Relaxed surfaces of SnGe4Se5 (Pnma)

Miller indices refer to the conventional cell with roughly a = 11.1 Å, b = 19.5 Å, c = 4.4 Å. A slab's termination, or an adsorbate's site, needn't be the most stable one. Unless it was free, the lattice is the bulk crystal's, which may come from another functional.

A (100) slab (16 Ge, 20 Se and 4 Sn atoms), relaxed in r2SCAN+rVV10:
40
Lattice="4.5606 0 0 0 19.2836 0 0 0 23.182" pbc="T T F"
Sn 0.441 14.463 7.176
Ge 0.543 10.507 7.462
Ge 0.543 18.419 7.462
Ge 0.512 2.915 7.589
Ge 0.512 6.727 7.589
Se 2.269 12.424 7.554
Se 2.269 16.501 7.554
Se 2.257 1.015 7.705
Se 2.257 8.627 7.705
Se 2.209 4.821 7.753
Se 4.467 14.463 9.828
Se 4.538 10.633 9.922
Se 4.538 18.292 9.922
Ge 2.793 12.521 10.035
Ge 2.793 16.404 10.035
Se 0.014 2.8 10.061
Se 0.014 6.842 10.061
Ge 2.837 0.916 10.187
Ge 2.837 8.726 10.187
Sn 2.735 4.821 10.453
Sn 1.825 14.463 12.729
Ge 1.724 10.557 12.995
Ge 1.724 18.368 12.995
Ge 1.767 2.879 13.147
Ge 1.767 6.763 13.147
Se 4.547 12.442 13.121
Se 4.547 16.484 13.121
Se 0.022 0.991 13.26
Se 0.022 8.65 13.26
Se 0.094 4.821 13.354
Se 2.352 14.463 15.429
Se 2.304 10.657 15.477
Se 2.304 18.269 15.477
Se 2.292 2.782 15.628
Se 2.292 6.86 15.628
Ge 4.048 12.557 15.593
Ge 4.048 16.369 15.593
Ge 4.018 0.865 15.72
Ge 4.018 8.777 15.72
Sn 4.12 4.821 16.006

A (001) slab (48 Ge, 60 Se and 12 Sn atoms), relaxed in r2SCAN+rVV10:
120
Lattice="11.0872 0 0 0 19.2836 0 0 0 29.2317" pbc="T T F"
Sn 0.588 4.821 7.549
Ge 0.718 12.508 7.718
Ge 0.718 16.417 7.718
Ge 0.68 0.919 7.751
Ge 0.68 8.723 7.751
Se 9.501 0.975 8.9
Se 9.316 4.821 8.919
Se 9.501 8.667 8.9
Se 9.554 12.455 8.879
Se 9.554 16.471 8.879
Se 1.591 2.847 9.14
Se 1.591 6.795 9.14
Se 1.696 14.463 9.061
Se 1.628 10.611 9.186
Se 1.628 18.314 9.186
Ge 4.166 2.89 9.482
Ge 4.166 6.752 9.482
Ge 4.188 10.527 9.507
Sn 4.538 14.463 9.463
Ge 4.188 18.399 9.507
Ge 9.716 2.902 10.588
Ge 9.716 6.74 10.588
Ge 9.84 10.569 10.606
Ge 9.84 18.357 10.606
Sn 10.052 14.463 10.7
Se 7.229 2.772 11.07
Se 3.923 4.821 11.121
Se 7.229 6.87 11.07
Se 7.327 10.637 11.114
Se 7.327 18.288 11.114
Se 3.955 1.005 11.2
Se 3.955 8.637 11.2
Se 4.048 12.423 11.215
Se 7.304 14.463 11.216
Se 4.048 16.503 11.215
Ge 1.41 0.915 11.805
Sn 1.075 4.821 11.753
Ge 1.41 8.727 11.805
Ge 1.516 12.536 11.756
Ge 1.516 16.389 11.756
Ge 7.003 0.907 12.805
Ge 7.003 8.734 12.805
Sn 6.724 4.821 12.852
Ge 7.078 12.503 12.857
Ge 7.078 16.422 12.857
Se 9.561 12.435 13.445
Se 1.803 14.463 13.407
Se 9.561 16.49 13.445
Se 9.486 0.995 13.477
Se 1.642 2.791 13.528
Se 1.642 6.85 13.528
Se 9.486 8.646 13.477
Se 1.736 10.634 13.465
Se 1.736 18.291 13.465
Se 9.444 4.821 13.559
Ge 4.126 2.884 14.027
Ge 4.126 6.758 14.027
Sn 4.523 14.463 14.003
Ge 4.23 10.545 14.074
Ge 4.23 18.381 14.074
Ge 9.67 2.884 15.205
Ge 9.67 6.758 15.205
Ge 9.774 10.545 15.158
Sn 10.067 14.463 15.229
Ge 9.774 18.381 15.158
Se 7.185 2.791 15.704
Se 3.901 4.821 15.673
Se 7.185 6.85 15.704
Se 3.942 0.995 15.755
Se 3.942 8.646 15.755
Se 7.28 10.634 15.767
Se 4.018 12.435 15.787
Se 7.347 14.463 15.825
Se 4.018 16.49 15.787
Se 7.28 18.291 15.767
Ge 1.459 0.907 16.427
Sn 1.181 4.821 16.38
Ge 1.459 8.734 16.427
Ge 1.535 12.503 16.375
Ge 1.535 16.422 16.375
Ge 6.954 0.915 17.427
Ge 6.954 8.727 17.427
Sn 6.618 4.821 17.479
Ge 7.06 12.536 17.476
Ge 7.06 16.389 17.476
Se 9.499 1.005 18.032
Se 9.499 8.637 18.032
Se 9.592 12.423 18.017
Se 1.76 14.463 18.016
Se 9.592 16.503 18.017
Se 9.466 4.821 18.111
Se 1.784 10.637 18.118
Se 1.784 18.288 18.118
Se 1.686 2.772 18.161
Se 1.686 6.87 18.161
Sn 4.509 14.463 18.532
Ge 4.172 2.902 18.644
Ge 4.172 6.74 18.644
Ge 4.296 10.569 18.626
Ge 4.296 18.357 18.626
Ge 9.732 10.527 19.725
Ge 9.732 18.399 19.725
Ge 9.71 2.89 19.75
Ge 9.71 6.752 19.75
Sn 10.081 14.463 19.768
Se 7.172 10.611 20.046
Se 7.172 18.314 20.046
Se 7.134 2.847 20.091
Se 7.134 6.795 20.091
Se 7.239 14.463 20.171
Se 3.957 0.975 20.331
Se 3.772 4.821 20.312
Se 3.957 8.667 20.331
Se 4.011 12.455 20.352
Se 4.011 16.471 20.352
Ge 6.224 0.919 21.48
Ge 6.224 8.723 21.48
Ge 6.261 12.508 21.514
Ge 6.261 16.417 21.514
Sn 6.131 4.821 21.683
